Relaxed surfaces of CsNO2 (P3121)

Miller indices refer to the conventional cell with roughly a = 5.9 Å, c = 7.9 Å. A slab's termination, or an adsorbate's site, needn't be the most stable one. Unless it was free, the lattice is the bulk crystal's, which may come from another functional.

A (10-10) slab (6 Cs, 6 N and 12 O atoms), relaxed in r2SCAN with the first 9 atoms held:
24
Lattice="5.9349 0 0 0 7.8892 0 0 0 25.6606" pbc="T T F"
O 2.174 7.475 11.24
O 5.142 3.043 11.398
O 4.174 4.846 11.956
Cs 5.036 0 12.331
N 4.995 3.945 12.261
O 2.554 2.216 13.33
N 1.879 1.315 13.888
Cs 1.799 5.259 13.888
O 2.554 0.414 14.447
O 5.118 2.442 8.371
N 4.726 1.328 8.791
Cs 4.769 5.425 8.924
O 5.63 0.544 9.192
Cs 2.034 2.479 10.177
N 2.157 6.526 10.42
O 1.26 5.665 10.616
O 4.555 5.915 15.314
Cs 4.892 2.729 15.594
N 5.492 6.601 15.789
O 5.162 7.555 16.536
O 2.011 3.84 16.576
N 2.143 2.725 17.159
Cs 2.207 7.3 17.366
O 1.141 2.302 17.768

A (01-11) slab (18 Cs, 18 N and 36 O atoms), relaxed in r2SCAN:
72
Lattice="5.9349 0 0 0 18.8316 0 0 0 29.2994" pbc="T T F"
Cs 2.328 4.351 8.368
O 5.335 5.02 8.429
O 1.711 17.18 8.726
N 5.344 6.223 8.813
N 1.9 15.963 8.984
O 3.245 1.569 9.358
O 4.319 6.584 9.442
Cs 4.635 17.547 9.425
O 5.792 10.902 9.546
O 0.958 15.393 9.594
N 2.123 1.524 9.927
Cs 1.969 8.684 9.935
N 4.744 10.438 10.029
Cs 2.103 12.842 10.747
O 2.059 0.827 10.966
Cs 5.402 2.977 10.983
O 4.892 9.676 11.035
O 1.363 5.79 11.154
O 4.154 15.345 11.529
O 2.517 4.071 11.619
O 5.067 13.444 11.801
N 2.191 5.247 11.927
N 5.078 14.672 12.052
Cs 1.624 16.714 12.419
Cs 4.805 7.14 12.59
O 1.976 10.322 13
N 1.844 9.081 13.092
N 4.865 18.673 13.114
O 5.115 1.049 13.385
O 5.683 4.33 13.68
O 2.383 13.878 13.745
Cs 4.863 11.316 13.936
O 4.037 18.126 13.882
Cs 2.106 1.917 13.967
O 1.113 8.679 14.038
N 5.004 3.907 14.65
N 1.708 13.323 14.65
Cs 2.106 5.897 15.332
O 1.113 17.967 15.262
O 4.037 8.52 15.418
Cs 4.863 15.331 15.364
O 5.683 3.484 15.62
O 2.383 12.768 15.554
O 5.115 6.766 15.915
N 4.865 7.974 16.185
N 1.844 17.565 16.207
O 1.976 16.325 16.299
Cs 4.805 0.674 16.71
Cs 1.624 9.932 16.88
N 5.078 11.975 17.248
N 2.191 2.567 17.372
O 5.067 13.202 17.498
O 2.517 3.743 17.681
O 4.154 11.302 17.771
O 1.363 2.025 18.146
Cs 5.402 4.837 18.317
O 2.059 6.987 18.333
O 4.892 16.97 18.264
Cs 2.103 13.804 18.552
N 4.744 16.208 19.27
N 2.123 6.291 19.372
Cs 1.969 17.963 19.365
O 0.958 11.254 19.706
O 5.792 15.745 19.754
O 4.319 1.23 19.858
O 3.245 6.246 19.941
Cs 4.635 9.099 19.874
N 1.9 10.683 20.315
N 5.344 1.592 20.486
O 1.711 9.467 20.574
O 5.335 2.795 20.871
Cs 2.328 3.464 20.932

A (11-20) slab (12 Cs, 12 N and 24 O atoms), relaxed in r2SCAN with the first 24 atoms held:
48
Lattice="7.8892 0 0 0 10.2796 0 0 0 26.6293" pbc="T T F"
O 3.043 1.932 11.157
O 2.216 8.347 11.157
Cs 2.63 5.14 11.749
N 6.574 5.14 11.83
Cs 0 1.558 12.019
N 3.945 1.627 11.979
N 1.315 8.652 11.979
Cs 5.259 8.722 12.019
O 4.846 2.491 12.125
O 0.414 7.789 12.125
O 7.475 4.581 12.504
O 5.673 5.698 12.504
O 2.216 3.208 14.125
O 3.043 7.072 14.125
Cs 2.63 0 14.717
N 6.574 0 14.797
N 1.315 3.512 14.946
N 3.945 6.767 14.946
Cs 5.259 3.582 14.986
Cs 0 6.698 14.986
O 0.414 2.649 15.093
O 4.846 7.631 15.093
O 5.673 0.559 15.472
O 7.475 9.721 15.472
O 2.208 2.973 8.287
O 3.052 7.307 8.287
Cs 2.63 0 8.741
N 6.574 0 8.926
N 1.468 3.771 8.897
N 3.791 6.508 8.897
Cs 5.17 3.573 9.144
Cs 0.09 6.707 9.144
O 0.318 3.346 9.199
O 4.942 6.933 9.199
O 5.668 0.549 9.61
O 7.48 9.731 9.61
O 3.038 2.151 17.115
O 2.221 8.128 17.115
N 6.574 5.14 17.573
N 3.839 1.382 17.726
N 1.421 8.897 17.726
Cs 2.63 5.14 17.831
Cs 0.013 1.533 17.881
Cs 5.246 8.747 17.881
O 4.874 1.92 18.164
O 7.505 4.618 18.234
O 5.644 5.662 18.234
O 0.385 8.359 18.164
